Relaxed crystal structures

KCaF3 (Pm-3m), relaxed in r2SCAN+rVV10:
{"group": "Pm-3m", "cell": {"a": 4.395}, "sites": [["K", "1a", 0, 0, 0], ["Ca", "1b", 0.5, 0.5, 0.5], ["F", "3c", 0, 0.5, 0.5]]}

KBeF3 (Pnma), relaxed in r2SCAN+rVV10:
{"group": "Pnma", "cell": {"a": 4.464, "b": 5.474, "c": 11.382}, "sites": [["K", "4c", 0.2767, 0.25, 0.099], ["Be", "4c", 0.6519, 0.25, 0.6747], ["F", "4c", 0.7997, 0.25, 0.8015], ["F", "8d", 0.7299, 0.0173, 0.6107]]}

NaBeF3 (P-1), relaxed in r2SCAN+rVV10:
{"group": "P-1", "cell": {"a": 7.525, "b": 7.059, "c": 6.793, "alpha": 90.01, "beta": 95.19, "gamma": 103.56}, "sites": [["Na", "2i", 0.2083, 0.4225, 0.7607], ["Na", "2i", 0.2051, 0.9304, 0.7622], ["Na", "2i", 0.4967, 0.2491, 0.4775], ["Be", "2i", 0.1825, 0.3864, 0.2647], ["Be", "2i", 0.1823, 0.9549, 0.2671], ["Be", "2i", 0.3942, 0.7237, 0.0527], ["F", "2i", 0.4324, 0.2307, 0.8062], ["F", "2i", 0.4118, 0.7303, 0.8315], ["F", "2i", 0.3017, 0.4586, 0.4568], ["F", "2i", 0.3008, 0.942, 0.4589], ["F", "2i", 0.0182, 0.6214, 0.7335], ["F", "2i", 0.0194, 0.1356, 0.7272], ["F", "2i", 0.2719, 0.5132, 0.0906], ["F", "2i", 0.2658, 0.8675, 0.0923], ["F", "2i", 0.2059, 0.1758, 0.216]]}

LiBeF3 (C2/c), relaxed in r2SCAN+rVV10:
{"group": "C2/c", "cell": {"a": 9.026, "b": 8.408, "c": 4.761, "beta": 103.01}, "sites": [["Li", "4e", 0, 0.9029, 0.25], ["Li", "4e", 0, 0.264, 0.25], ["Be", "8f", 0.2995, 0.0893, 0.2149], ["F", "8f", 0.1249, 0.0911, 0.1403], ["F", "8f", 0.3763, 0.2348, 0.3667], ["F", "8f", 0.3537, 0.0585, -0.077]]}

LiBeF3 (R-3), relaxed in r2SCAN+rVV10:
{"group": "R-3", "cell": {"a": 13.505, "c": 6.789}, "sites": [["Li", "18f", 0.4404, 0.3908, 0.0504], ["Be", "18f", 0.1941, 0.1861, 0.0731], ["F", "18f", 0.1103, 0.1724, -0.105], ["F", "18f", 0.3139, 0.2568, -0.0154], ["F", "18f", 0.1728, 0.2408, 0.2534]]}

LiBeF3 (R-3), relaxed in r2SCAN+rVV10:
{"group": "R-3", "cell": {"a": 26.168, "c": 5.012}, "sites": [["Li", "18f", 0.3822, 0.2645, 0.6396], ["Li", "18f", 0.3779, 0.2479, 0.1377], ["Be", "18f", 0.2653, 0.163, 0.4248], ["Be", "18f", 0.2608, 0.2162, 0.9227], ["F", "18f", 0.3335, 0.2018, 0.419], ["F", "18f", 0.3284, 0.2572, 0.9073], ["F", "18f", 0.2491, 0.0989, 0.4712], ["F", "18f", 0.2299, 0.25, 0.0109], ["F", "18f", 0.2446, 0.1666, 0.1351], ["F", "18f", 0.2398, 0.1879, 0.6377]]}

LiBeF3 (R3c), relaxed in r2SCAN+rVV10:
{"group": "R3c", "cell": {"a": 16.184, "c": 4.92}, "sites": [["Li", "18b", 0.3976, 0.2162, 0.25], ["Be", "18b", 0.2091, 0.0597, 0.0263], ["F", "18b", 0.3189, 0.1106, 0.0301], ["F", "18b", 0.1632, -0.0431, 0.1249], ["F", "18b", 0.1778, 0.062, -0.2755]]}

LiBeF3 (R-3), relaxed in r2SCAN+rVV10:
{"group": "R-3", "cell": {"a": 24.327, "c": 4.991}, "sites": [["Li", "18f", 0.2458, 0.2061, 0.9668], ["Li", "18f", 0.2248, 0.1925, 0.4681], ["Be", "18f", 0.1536, 0.2452, 0.7452], ["Be", "18f", 0.22, 0.3017, 0.2422], ["F", "18f", 0.1769, 0.1969, 0.754], ["F", "18f", 0.2502, 0.2595, 0.2333], ["F", "18f", 0.0829, 0.2195, 0.8036], ["F", "18f", 0.264, 0.369, 0.3408], ["F", "18f", 0.1635, 0.2702, 0.4478], ["F", "18f", 0.194, 0.3002, 0.9511]]}

LiBeF3 (P-421c), no spin, relaxed in r2SCAN+rVV10:
{"group": "P-42_1c", "cell": {"a": 10.32, "c": 5.048}, "sites": [["Li", "8e", 0.1982, 0.2988, 0.9769], ["Be", "8e", 0.3252, 0.0704, 0.7163], ["F", "8e", 0.214, 0.1694, 0.7251], ["F", "8e", 0.2872, 0.9299, 0.7715], ["F", "8e", 0.3849, 0.0732, 0.4295]]}

LiBeF3 (P-421c), relaxed in r2SCAN+rVV10:
{"group": "P-42_1c", "cell": {"a": 10.324, "c": 5.068}, "sites": [["Li", "8e", 0.1984, 0.2981, 0.9791], ["Be", "8e", 0.3253, 0.07, 0.719], ["F", "8e", 0.2143, 0.1692, 0.727], ["F", "8e", 0.2867, 0.9291, 0.7686], ["F", "8e", 0.3874, 0.0749, 0.4362]]}

NaMgF3 (Pnma), relaxed in r2SCAN+rVV10:
{"group": "Pbnm", "cell": {"a": 5.293, "b": 5.464, "c": 7.588}, "sites": [["Na", "4c", 0.9856, 0.0535, 0.25], ["Mg", "4b", 0, 0.5, 0], ["F", "4c", 0.0965, 0.4687, 0.25], ["F", "8d", 0.7001, 0.2967, 0.0505]]}
